Relaxed point defects in GaIn4Te5 (Cmcm)

Each is one defect in a periodic cell, named by the atoms that it adds and removes. Nearby atoms may have rearranged, and its site needn't be the most stable one. Unless it was free, the lattice is the bulk crystal's, which may come from another functional.

Ga in place of one Te atom (Ga9In32Te39, charge -2, atomic moments summing to 0.5 μB), loosely relaxed in r2SCAN+rVV10:
80
Lattice="10.6623 -3.6913 0 0 -14.765 0 0 -7.3825 -17.7251" pbc="T T T"
Ga 4.389 -17.129 -16.365
Te 6.406 -20.922 -16.112
Te 6.457 -13.427 -16.099
Te 4.285 -9.79 -16.061
Te 1.932 -20.913 -15.959
Te 10.637 -21.062 -15.927
Te 8.783 -17.143 -15.931
Te 10.659 -13.678 -15.852
Te 1.997 -13.356 -15.915
Te 8.67 -9.756 -15.892
In 4.217 -19.377 -15.021
In 2.4 -16.077 -15.037
In 6.287 -16.094 -14.908
In 8.512 -19.677 -14.695
In 4.297 -12.288 -14.686
In 6.414 -8.557 -14.656
Ga 0.021 -19.666 -14.562
In 8.534 -12.282 -14.618
In 2.144 -8.612 -14.622
Ga 0.023 -12.3 -14.489
In 4.28 -19.626 -12.181
In 2.202 -16.002 -12.213
Ga 0.034 -19.661 -12.075
In 6.471 -15.922 -12.091
Ga 0.023 -12.31 -12.016
In 8.54 -19.673 -11.937
In 4.28 -12.268 -11.908
In 8.536 -12.286 -11.865
In 2.159 -8.583 -11.869
In 6.432 -8.544 -11.883
Te 0.077 -17.327 -10.75
Te 8.68 -17.134 -10.653
Te 2.024 -13.509 -10.708
Te 2.044 -6.011 -10.689
Te 4.317 -17.172 -10.649
Te 0.026 -9.99 -10.627
Te 8.715 -9.72 -10.638
Te 6.359 -20.82 -10.529
Te 6.399 -13.506 -10.476
Te 4.307 -9.803 -10.466
Te 6.344 -16.057 -7.248
Te 4.266 -12.357 -7.201
Te 6.353 -8.669 -7.222
Te 4.268 -5.001 -7.195
Te 1.967 -16.099 -7.066
Te 8.646 -19.803 -7.036
Te 10.639 -15.866 -7.035
Te 8.66 -12.384 -7.01
Te 1.977 -8.712 -7.029
Te 10.638 -8.488 -7.014
In 4.231 -17.285 -5.797
In 8.481 -17.242 -5.796
In 2.122 -13.559 -5.779
In 6.392 -13.609 -5.783
In 4.248 -9.892 -5.763
In 8.479 -9.835 -5.734
In 2.122 -6.17 -5.749
In 6.394 -6.231 -5.742
Ga 10.651 -13.559 -5.634
Ga 10.655 -6.166 -5.645
Ga 10.642 -13.546 -3.151
Ga 10.647 -6.169 -3.162
In 4.233 -17.283 -3.018
In 8.483 -17.24 -3.035
In 2.125 -13.55 -3.017
In 6.383 -13.59 -2.998
In 4.22 -9.898 -2.973
In 8.432 -9.815 -2.961
In 2.101 -6.178 -2.987
In 6.39 -6.272 -2.947
Te 1.967 -16.098 -1.755
Te 10.629 -15.864 -1.777
Te 8.65 -12.395 -1.758
Te 10.624 -8.46 -1.752
Te 8.663 -5.016 -1.758
Te 1.949 -8.722 -1.711
Te 6.352 -16.059 -1.577
Te 4.25 -12.369 -1.552
Te 4.251 -4.974 -1.578
Te 6.283 -8.707 -1.423

Te in place of one In atom (Ga8In31Te41, charge +1), relaxed in r2SCAN+rVV10:
80
Lattice="10.6623 -3.6913 0 0 -14.765 0 0 -7.3825 -17.7251" pbc="T T T"
Te 6.052 -21.06 -16.159
Te 4.315 -17.178 -16.161
Te 6.354 -13.451 -16.104
Te 4.209 -9.88 -16.123
Te 1.983 -20.897 -15.966
Te 8.665 -9.782 -15.964
Te 8.712 -16.831 -15.88
Te 1.969 -13.466 -15.944
Te 0.016 -9.952 -15.92
Te 0.237 -17.534 -15.846
Te 8.53 -19.692 -15.102
In 4.148 -19.596 -14.667
In 8.507 -12.312 -14.656
In 6.351 -8.712 -14.688
In 2.279 -15.949 -14.614
In 6.325 -15.879 -14.635
In 4.215 -12.291 -14.643
In 2.167 -8.627 -14.626
Ga -0.001 -19.856 -14.494
Ga 0.113 -12.203 -14.468
In 8.56 -19.684 -12.127
Ga 0.068 -12.248 -12.007
Ga 10.66 -8.712 -12.032
In 4.186 -19.609 -11.904
In 2.212 -15.963 -11.866
In 6.351 -15.927 -11.871
In 4.24 -12.272 -11.861
In 8.518 -12.312 -11.896
In 2.144 -8.62 -11.868
In 6.402 -8.647 -11.925
Te 10.638 -21.07 -10.825
Te 8.682 -17.19 -10.807
Te 6.434 -20.844 -10.678
Te 10.657 -13.667 -10.603
Te 1.984 -13.449 -10.57
Te 8.662 -9.772 -10.613
Te 1.99 -6.077 -10.594
Te 4.288 -17.2 -10.402
Te 6.385 -13.483 -10.439
Te 4.287 -9.802 -10.441
Te 6.384 -8.642 -7.256
Te 6.389 -16.034 -7.237
Te 4.287 -12.347 -7.218
Te 4.3 -4.973 -7.242
Te 8.687 -19.767 -7.077
Te 1.988 -16.08 -7.066
Te 8.682 -12.383 -7.061
Te 1.986 -8.699 -7.067
Te 0.001 -4.762 -7.062
Te 10.658 -15.845 -7.045
In 4.259 -17.268 -5.82
In 8.52 -17.231 -5.799
In 6.423 -13.573 -5.805
In 2.141 -13.536 -5.799
In 4.261 -9.869 -5.817
In 8.52 -9.832 -5.812
In 6.43 -6.192 -5.813
In 2.146 -6.149 -5.815
Ga 0.002 -9.843 -5.662
Ga 0.001 -2.46 -5.668
Ga 0.002 -9.843 -3.178
Ga 0 -2.463 -3.185
In 8.523 -9.837 -3.052
In 2.145 -6.147 -3.058
In 4.252 -17.267 -3.042
In 8.52 -17.227 -3.043
In 6.424 -13.572 -3.029
In 2.135 -13.538 -3.043
In 4.256 -9.865 -3.042
In 6.423 -6.19 -3.038
Te 1.985 -16.083 -1.784
Te 10.658 -15.839 -1.793
Te 8.684 -12.376 -1.765
Te 1.986 -8.689 -1.784
Te 8.682 -5.003 -1.776
Te 0.002 -4.769 -1.801
Te 6.376 -16.039 -1.611
Te 4.279 -12.337 -1.628
Te 6.387 -8.651 -1.609
Te 4.285 -4.969 -1.621

Te in place of one In atom (Ga8In31Te41, charge -1), relaxed in r2SCAN+rVV10:
80
Lattice="10.6623 -3.6913 0 0 -14.765 0 0 -7.3825 -17.7251" pbc="T T T"
Te 6.772 -21.044 -16.567
Te 4.265 -17.069 -16.379
Te 6.413 -13.437 -16.077
Te 4.277 -9.753 -16.071
Te 8.674 -17.124 -15.935
Te 10.654 -13.696 -15.911
Te 1.956 -13.458 -15.92
Te 8.856 -9.826 -15.895
Te 0.069 -17.367 -15.816
Te 2.081 -20.724 -15.65
In 8.435 -19.723 -14.801
In 6.277 -16.025 -14.83
In 6.498 -8.444 -14.829
In 2.317 -16.05 -14.729
In 4.227 -12.258 -14.715
In 8.549 -12.317 -14.613
In 2.114 -8.631 -14.621
Ga 10.651 -15.998 -14.535
Ga 10.631 -23.297 -14.369
Te 4.41 -20.34 -14.158
Ga 10.605 -16.008 -12.062
In 8.412 -19.703 -12.032
In 2.133 -15.999 -11.973
In 6.319 -16.004 -12.039
In 6.38 -8.521 -12.035
Ga 10.57 -23.365 -11.903
In 4.197 -12.266 -11.94
In 8.488 -12.317 -11.866
In 2.066 -8.627 -11.867
In 4.006 -19.733 -11.5
Te 10.595 -20.986 -10.683
Te 8.588 -17.169 -10.735
Te 1.939 -13.461 -10.671
Te 10.608 -13.737 -10.617
Te 8.544 -9.757 -10.611
Te 6.311 -13.555 -10.537
Te 4.292 -9.781 -10.546
Te 6.379 -20.903 -10.44
Te 4.234 -17.139 -10.42
Te 1.736 -6.189 -10.407
Te 6.387 -16.023 -7.258
Te 4.302 -12.326 -7.253
Te 6.368 -8.637 -7.261
Te 4.294 -4.956 -7.236
Te 8.688 -19.752 -7.073
Te 1.987 -16.063 -7.089
Te 8.685 -12.377 -7.097
Te 0.003 -12.153 -7.087
Te 2.01 -8.69 -7.083
Te 0.017 -4.732 -7.065
In 8.526 -9.821 -5.853
In 4.254 -17.245 -5.832
In 8.524 -17.207 -5.815
In 6.426 -13.566 -5.82
In 2.156 -13.517 -5.83
In 4.267 -9.87 -5.802
In 6.43 -6.186 -5.813
In 2.146 -6.144 -5.811
Ga 0.013 -9.842 -5.707
Ga 0.011 -2.435 -5.667
Ga 0.039 -9.816 -3.23
Ga 0.027 -2.436 -3.189
In 4.265 -17.259 -3.061
In 8.551 -17.208 -3.062
In 2.17 -13.503 -3.076
In 8.539 -9.789 -3.104
In 2.164 -6.14 -3.053
In 6.442 -13.558 -3.041
In 4.274 -9.862 -3.024
In 6.437 -6.181 -3.036
Te 8.726 -12.334 -1.852
Te 2.009 -16.044 -1.798
Te 0.026 -12.121 -1.821
Te 1.995 -8.683 -1.79
Te 8.701 -4.982 -1.789
Te 0.019 -4.746 -1.818
Te 6.388 -16.048 -1.646
Te 4.302 -12.339 -1.62
Te 6.42 -8.64 -1.619
Te 4.3 -4.95 -1.62

Te in place of one In atom (Ga8In31Te41, charge -3), loosely relaxed in r2SCAN+rVV10:
80
Lattice="10.6623 -3.6913 0 0 -14.765 0 0 -7.3825 -17.7251" pbc="T T T"
Te 4.279 -16.828 -16.635
Te 1.627 -21.099 -16.477
Te 6.362 -20.871 -16.301
Te 4.193 -9.862 -16.086
Te 6.371 -13.535 -16.042
Te 8.642 -17.219 -15.897
Te 10.633 -13.772 -15.863
Te 8.571 -9.762 -15.893
Te 0.065 -17.459 -15.807
Te 1.911 -13.703 -15.783
In 8.408 -19.843 -14.792
In 6.232 -16.143 -14.816
In 2.086 -8.467 -14.79
In 6.321 -8.45 -14.825
In 4.129 -12.368 -14.746
In 8.503 -12.3 -14.715
Ga 0.204 -19.866 -14.637
In 2.479 -16.698 -14.531
Ga 10.661 -16.085 -14.55
Te 3.527 -19.464 -13.896
Ga 0.049 -19.804 -12.128
Ga 10.584 -16.005 -12.088
In 8.438 -19.741 -12.033
In 6.246 -16.078 -12.004
In 4.181 -12.267 -11.973
In 8.463 -12.303 -11.973
In 2.099 -8.517 -12.004
In 6.313 -8.502 -12.043
In 2.192 -15.975 -11.891
In 4.049 -19.578 -11.295
Te 10.635 -21.117 -10.806
Te 8.558 -9.736 -10.752
Te 8.58 -17.187 -10.736
Te 10.633 -13.674 -10.736
Te 6.322 -13.552 -10.592
Te 1.914 -13.427 -10.648
Te 4.226 -9.784 -10.57
Te 6.394 -20.901 -10.404
Te 1.742 -6.211 -10.358
Te 4.25 -16.999 -10.164
Te 6.439 -15.971 -7.197
Te 4.329 -12.307 -7.223
Te 6.405 -8.605 -7.244
Te 4.326 -4.92 -7.185
Te 8.701 -12.335 -7.131
Te 0.024 -12.118 -7.06
Te 2.035 -8.654 -7.063
Te 8.731 -19.701 -7.042
Te 2.01 -16.019 -7.015
Te 0.045 -4.682 -7.044
In 4.301 -17.202 -5.777
In 2.175 -13.462 -5.773
In 6.474 -13.508 -5.77
In 4.298 -9.839 -5.792
In 8.568 -9.803 -5.842
In 6.475 -6.153 -5.788
In 2.162 -6.107 -5.782
In 8.559 -17.168 -5.745
Ga 0.013 -9.788 -5.705
Ga 0.028 -2.402 -5.61
Ga 0.002 -9.764 -3.231
In 8.576 -9.775 -3.089
Ga 0.034 -2.414 -3.132
In 4.315 -17.217 -3.007
In 8.532 -17.166 -2.99
In 2.171 -13.463 -3.019
In 6.448 -13.504 -2.986
In 4.29 -9.826 -3.018
In 2.184 -6.091 -3.026
In 6.478 -6.132 -3.011
Te 2.039 -16.029 -1.783
Te 8.727 -12.295 -1.779
Te 0.017 -12.052 -1.813
Te 1.989 -8.646 -1.811
Te 0.037 -4.729 -1.767
Te 8.721 -4.944 -1.721
Te 6.404 -15.971 -1.553
Te 4.305 -12.283 -1.584
Te 6.454 -8.609 -1.628
Te 4.332 -4.927 -1.59

Te in place of one In atom (Ga8In31Te41, charge -2, atomic moments summing to 0.6 μB), relaxed in r2SCAN+rVV10:
80
Lattice="10.6623 -3.6913 0 0 -14.765 0 0 -7.3825 -17.7251" pbc="T T T"
Te 4.246 -16.815 -16.636
Te 6.472 -20.955 -16.401
Te 6.383 -13.509 -16.056
Te 4.239 -9.841 -16.067
Te 1.989 -20.871 -15.953
Te 8.633 -17.189 -15.906
Te 10.638 -13.714 -15.876
Te 1.908 -13.552 -15.879
Te 8.647 -9.812 -15.901
Te 0.033 -17.436 -15.822
In 8.375 -19.808 -14.793
In 6.216 -16.126 -14.818
In 6.38 -8.441 -14.802
In 2.338 -16.269 -14.685
In 4.176 -12.342 -14.719
In 2.115 -8.586 -14.668
In 8.495 -12.327 -14.648
Ga 0.032 -19.788 -14.549
Ga 10.633 -16.04 -14.536
Te 3.957 -19.149 -14.022
Ga 10.644 -23.459 -12.058
Ga 10.59 -16.045 -12.067
In 8.411 -19.768 -12.032
In 6.244 -16.1 -12.013
In 6.336 -8.545 -12.01
In 2.182 -16.046 -11.942
In 8.468 -12.351 -11.906
In 4.176 -12.316 -11.944
In 2.079 -8.656 -11.904
In 4.083 -19.725 -11.401
Te 10.621 -21.093 -10.768
Te 8.568 -17.217 -10.746
Te 10.603 -13.751 -10.652
Te 1.912 -13.491 -10.655
Te 8.568 -9.774 -10.697
Te 6.309 -13.596 -10.562
Te 4.265 -9.841 -10.526
Te 6.419 -20.957 -10.373
Te 1.758 -6.231 -10.429
Te 4.226 -17.111 -10.256
Te 6.405 -15.982 -7.22
Te 4.311 -12.309 -7.229
Te 6.388 -8.615 -7.238
Te 4.299 -4.931 -7.209
Te 8.707 -19.703 -7.069
Te 1.989 -16.024 -7.055
Te 8.684 -12.349 -7.113
Te 0.009 -12.121 -7.067
Te 2.007 -8.656 -7.062
Te 0.028 -4.692 -7.069
In 4.264 -17.211 -5.808
In 8.536 -17.171 -5.776
In 2.158 -13.477 -5.795
In 6.445 -13.523 -5.782
In 4.272 -9.842 -5.801
In 8.556 -9.803 -5.847
In 2.141 -6.106 -5.791
In 6.452 -6.148 -5.812
Ga -0.001 -9.805 -5.695
Ga 0.01 -2.403 -5.647
Ga 0.004 -9.788 -3.216
Ga 0.025 -2.404 -3.167
In 8.572 -9.785 -3.098
In 4.287 -17.222 -3.034
In 8.54 -17.161 -3.02
In 2.164 -13.469 -3.04
In 6.443 -13.518 -3
In 4.277 -9.821 -3.028
In 2.172 -6.087 -3.035
In 6.456 -6.13 -3.038
Te 2.018 -16.02 -1.782
Te 8.718 -12.306 -1.789
Te 0.023 -12.082 -1.788
Te 1.981 -8.642 -1.812
Te 8.706 -4.945 -1.761
Te 0.023 -4.716 -1.791
Te 6.447 -8.605 -1.651
Te 6.387 -15.996 -1.589
Te 4.299 -12.288 -1.606
Te 4.32 -4.925 -1.602

Te in place of one Ga atom (Ga7In32Te41, charge +1), relaxed in r2SCAN+rVV10:
80
Lattice="10.6623 -3.6913 0 0 -14.765 0 0 -7.3825 -17.7251" pbc="T T T"
Te 6.297 -13.591 -16.21
Te 4.443 -9.896 -16.194
Te 10.651 -21.109 -16.062
Te 6.336 -20.876 -16.119
Te 4.276 -17.201 -16.128
Te 8.657 -17.128 -15.971
Te 1.984 -13.449 -15.972
Te 0.017 -10 -15.973
Te 2.023 -20.843 -15.864
Te 8.68 -9.75 -15.856
In 8.623 -19.738 -14.816
In 2.021 -16.061 -14.802
In 8.411 -12.444 -14.791
In 2.284 -8.769 -14.786
In 6.396 -15.997 -14.685
In 4.251 -12.326 -14.699
In 4.323 -19.574 -14.611
Ga 10.655 -16.013 -14.582
In 6.36 -8.513 -14.624
Te 0.025 -6.088 -13.874
In 8.477 -19.632 -12.054
Ga 10.659 -15.999 -12.101
In 2.199 -15.948 -12.044
In 8.494 -12.391 -12.021
In 2.166 -8.693 -12.012
In 6.404 -15.932 -11.907
In 4.269 -12.256 -11.922
In 6.361 -8.512 -11.852
In 4.292 -19.579 -11.839
Ga 0.019 -4.797 -11.434
Te 8.678 -17.134 -10.685
Te 1.989 -13.439 -10.697
Te 0.001 -9.98 -10.733
Te 0.002 -17.145 -10.594
Te 8.587 -9.84 -10.609
Te 2.092 -6.159 -10.571
Te 6.432 -20.819 -10.454
Te 4.258 -17.119 -10.459
Te 6.384 -13.47 -10.471
Te 4.273 -9.805 -10.459
Te 6.375 -16.028 -7.252
Te 4.283 -12.355 -7.243
Te 6.365 -8.663 -7.239
Te 4.274 -4.967 -7.236
Te 8.679 -19.777 -7.075
Te 1.988 -16.085 -7.06
Te 10.661 -15.832 -7.073
Te 8.669 -12.394 -7.05
Te 1.978 -8.705 -7.059
Te 10.654 -8.465 -7.05
In 4.263 -17.262 -5.815
In 8.521 -17.223 -5.841
In 6.4 -13.579 -5.793
In 2.133 -13.53 -5.822
In 4.243 -9.9 -5.805
In 8.509 -9.845 -5.8
In 2.137 -6.16 -5.801
In 6.413 -6.196 -5.822
Ga 10.657 -13.54 -5.653
Ga 0 -2.461 -5.664
Ga 10.656 -13.538 -3.167
Ga 0.001 -2.477 -3.179
In 8.535 -17.233 -3.09
In 2.133 -13.544 -3.071
In 4.263 -17.268 -3.035
In 6.409 -13.574 -3.009
In 4.229 -9.891 -3.025
In 8.514 -9.847 -3.047
In 2.128 -6.169 -3.049
In 6.417 -6.203 -3.045
Te 1.99 -16.08 -1.788
Te 10.658 -15.86 -1.809
Te 8.666 -12.382 -1.772
Te 1.978 -8.7 -1.766
Te 10.656 -8.469 -1.798
Te 8.677 -4.997 -1.792
Te 6.412 -16.061 -1.61
Te 4.246 -12.371 -1.593
Te 6.368 -8.665 -1.622
Te 4.278 -4.975 -1.638

Te in place of one Ga atom (Ga7In32Te41, charge -1), relaxed in r2SCAN+rVV10:
80
Lattice="10.6623 -3.6913 0 0 -14.765 0 0 -7.3825 -17.7251" pbc="T T T"
Te 2.299 -21.145 -16.535
Te 10.66 -21.016 -16.252
Te 4.276 -17.215 -16.102
Te 6.423 -13.544 -16.085
Te 4.513 -9.936 -16.058
Te 6.443 -20.927 -16.045
Te 8.681 -17.17 -15.949
Te 2.021 -13.475 -15.903
Te 0.045 -10.014 -15.837
Te 8.939 -9.658 -15.737
In 4.088 -19.8 -14.898
In 8.696 -19.782 -14.774
In 1.986 -16.133 -14.794
In 2.3 -8.571 -14.817
In 6.425 -16.026 -14.696
In 8.54 -12.284 -14.658
In 4.294 -12.357 -14.632
In 6.522 -8.586 -14.572
Ga 0.002 -12.359 -14.541
Te 0.248 -20.491 -13.756
In 4.055 -19.723 -12.091
Ga 10.624 -16.054 -12.067
In 8.496 -19.733 -12.009
In 2.003 -16.117 -12.019
In 2.119 -8.589 -12.036
In 6.362 -16.018 -11.934
In 4.214 -12.337 -11.868
In 8.465 -12.309 -11.89
In 6.367 -8.646 -11.801
Ga 10.368 -8.708 -11.347
Te 0.008 -10.01 -10.753
Te 8.63 -17.2 -10.674
Te 1.929 -13.568 -10.688
Te 6.266 -20.839 -10.611
Te 4.189 -17.276 -10.609
Te 10.549 -20.992 -10.462
Te 6.342 -13.585 -10.466
Te 4.178 -9.851 -10.478
Te 1.991 -6.164 -10.472
Te 8.37 -9.962 -10.235
Te 6.357 -16.031 -7.286
Te 4.277 -12.316 -7.256
Te 6.352 -8.567 -7.229
Te 4.284 -4.928 -7.232
Te 8.656 -19.739 -7.076
Te 1.995 -16.044 -7.079
Te 8.693 -12.364 -7.06
Te 0.004 -12.112 -7.067
Te 1.976 -8.658 -7.085
Te -0.001 -4.748 -7.043
In 6.41 -13.57 -5.861
In 4.252 -17.232 -5.803
In 8.51 -17.186 -5.841
In 2.144 -13.501 -5.806
In 4.241 -9.843 -5.835
In 8.489 -9.803 -5.82
In 2.153 -6.125 -5.796
In 6.403 -6.131 -5.772
Ga 0.016 -9.811 -5.659
Ga 10.66 -6.111 -5.692
Ga 0.02 -9.797 -3.179
Ga 0.018 -2.439 -3.213
In 8.526 -17.183 -3.087
In 6.452 -13.542 -3.09
In 4.271 -9.824 -3.068
In 8.521 -9.799 -3.065
In 4.286 -17.236 -3.026
In 2.18 -13.507 -3.049
In 2.161 -6.12 -3.042
In 6.435 -6.143 -3
Te 1.993 -16.068 -1.811
Te 8.679 -12.34 -1.805
Te 0.012 -12.126 -1.837
Te 2.014 -8.661 -1.784
Te 8.715 -4.947 -1.788
Te 0.004 -4.736 -1.809
Te 4.34 -12.293 -1.67
Te 6.413 -15.99 -1.615
Te 6.39 -8.619 -1.61
Te 4.29 -4.93 -1.592

Te in place of one Ga atom (Ga7In32Te41, charge -3), loosely relaxed in r2SCAN+rVV10:
80
Lattice="10.6623 -3.6913 0 0 -14.765 0 0 -7.3825 -17.7251" pbc="T T T"
Te 10.629 -20.758 -16.597
Te 2.254 -21.107 -16.541
Te 8.551 -9.947 -16.384
Te 6.343 -13.627 -16.056
Te 4.185 -17.296 -15.972
Te 4.255 -9.909 -16.001
Te 6.397 -20.917 -15.939
Te 8.612 -17.227 -15.857
Te 10.64 -13.758 -15.841
Te 1.968 -13.63 -15.835
In 3.956 -19.87 -14.763
In 8.487 -12.197 -14.806
In 6.608 -8.756 -14.825
In 2.102 -8.477 -14.796
In 8.752 -19.931 -14.747
In 4.203 -12.385 -14.685
In 1.809 -16.411 -14.64
In 6.353 -16.069 -14.643
Ga 10.649 -16.099 -14.544
Te 0.31 -19.335 -13.798
Ga 10.654 -16.054 -12.067
In 4.084 -19.78 -11.983
In 8.699 -19.827 -11.972
In 8.524 -12.236 -12.019
In 6.546 -8.676 -12.027
In 2.117 -8.498 -12.009
In 1.973 -16.081 -11.891
In 6.388 -16.017 -11.893
In 4.246 -12.332 -11.927
Ga 0.082 -4.884 -11.349
Te -0.001 -9.991 -10.788
Te 6.401 -20.917 -10.682
Te 8.666 -17.224 -10.684
Te 4.214 -17.28 -10.566
Te 1.982 -13.479 -10.636
Te 4.287 -9.797 -10.633
Te 6.424 -13.52 -10.52
Te 8.585 -9.874 -10.403
Te 2.142 -6.227 -10.266
Te 10.645 -20.913 -10.186
Te 6.374 -16.014 -7.292
Te 4.268 -12.292 -7.315
Te 6.381 -8.543 -7.295
Te 4.321 -4.887 -7.192
Te 10.65 -15.788 -7.058
Te 8.688 -12.332 -7.086
Te 1.972 -8.651 -7.079
Te 8.647 -19.694 -7.029
Te 2.018 -16.011 -7.042
Te 0.007 -4.731 -7.024
In 6.394 -13.534 -5.894
In 4.279 -9.822 -5.888
In 4.279 -17.187 -5.765
In 8.497 -17.146 -5.778
In 2.159 -13.453 -5.803
In 8.48 -9.781 -5.832
In 2.172 -6.106 -5.8
Ga 10.66 -13.481 -5.663
In 6.414 -6.148 -5.745
Ga 0.002 -2.396 -5.675
Ga 0.002 -9.778 -3.183
Ga 0.001 -2.431 -3.203
In 6.389 -13.533 -3.124
In 4.285 -9.816 -3.12
In 8.494 -9.772 -3.076
In 4.278 -17.19 -2.991
In 8.486 -17.16 -3.018
In 2.17 -13.475 -3.046
In 2.16 -6.087 -3.047
In 6.413 -6.146 -2.971
Te 8.628 -12.322 -1.851
Te 1.97 -16.038 -1.804
Te 0.007 -12.104 -1.83
Te 2.037 -8.642 -1.83
Te 10.652 -8.427 -1.804
Te 8.7 -4.957 -1.783
Te 4.322 -12.255 -1.663
Te 6.375 -15.927 -1.576
Te 6.367 -8.626 -1.589
Te 4.275 -4.904 -1.575

Te in place of one Ga atom (Ga7In32Te41, charge -2, atomic moments summing to 0.6 μB), relaxed in r2SCAN+rVV10:
80
Lattice="10.6623 -3.6913 0 0 -14.765 0 0 -7.3825 -17.7251" pbc="T T T"
Te 2.257 -21.113 -16.536
Te 10.647 -20.986 -16.332
Te 8.673 -9.831 -16.18
Te 6.379 -13.574 -16.068
Te 4.338 -9.913 -16.051
Te 6.391 -20.925 -15.988
Te 4.246 -17.262 -16.04
Te 8.653 -17.198 -15.92
Te 1.993 -13.515 -15.898
Te 0.004 -10.026 -15.822
In 4.01 -19.839 -14.81
In 8.698 -19.839 -14.775
In 1.938 -16.169 -14.773
In 2.178 -8.499 -14.772
In 6.398 -16.036 -14.676
In 4.255 -12.35 -14.66
In 8.519 -12.21 -14.716
In 6.55 -8.71 -14.732
Ga 10.648 -16.068 -14.541
Te 0.186 -20.312 -13.802
Ga 10.637 -16.068 -12.069
In 4.042 -19.8 -12.007
In 8.579 -19.8 -12.002
In 2 -16.147 -11.991
In 2.131 -8.536 -11.996
In 6.379 -16.035 -11.919
In 4.228 -12.348 -11.897
In 8.496 -12.261 -11.942
In 6.474 -8.707 -11.933
Ga 10.569 -8.763 -11.341
Te 0.004 -10.015 -10.779
Te 6.33 -20.915 -10.657
Te 8.65 -17.237 -10.685
Te 1.952 -13.573 -10.693
Te 4.208 -17.301 -10.596
Te 6.379 -13.573 -10.499
Te 4.256 -9.854 -10.546
Te 10.604 -21.023 -10.396
Te 8.448 -9.943 -10.265
Te 2.094 -6.235 -10.28
Te 6.37 -16.014 -7.286
Te 4.282 -12.298 -7.275
Te 6.367 -8.555 -7.24
Te 4.319 -4.904 -7.2
Te 8.66 -19.712 -7.066
Te 2.011 -16.024 -7.065
Te 8.7 -12.347 -7.059
Te 0 -12.1 -7.052
Te 1.982 -8.662 -7.068
Te 0.007 -4.733 -7.026
In 6.41 -13.549 -5.864
In 4.269 -17.202 -5.782
In 8.506 -17.167 -5.809
In 2.157 -13.476 -5.802
In 4.264 -9.834 -5.835
In 8.493 -9.79 -5.812
In 2.169 -6.116 -5.798
In 6.427 -6.134 -5.749
Ga 0.004 -2.397 -5.683
Ga 0.012 -9.797 -5.644
Ga 0.018 -9.776 -3.167
Ga 0.016 -2.42 -3.207
In 6.438 -13.526 -3.09
In 4.279 -9.816 -3.066
In 8.517 -9.782 -3.054
In 4.283 -17.205 -3.005
In 8.507 -17.166 -3.049
In 2.186 -13.487 -3.042
In 2.167 -6.105 -3.042
In 6.44 -6.14 -2.975
Te 1.986 -16.046 -1.796
Te 8.667 -12.324 -1.799
Te 0.016 -12.109 -1.836
Te 2.024 -8.644 -1.781
Te 8.718 -4.942 -1.77
Te 0.009 -4.722 -1.805
Te 6.396 -15.954 -1.589
Te 4.339 -12.276 -1.649
Te 6.387 -8.616 -1.584
Te 4.29 -4.911 -1.586
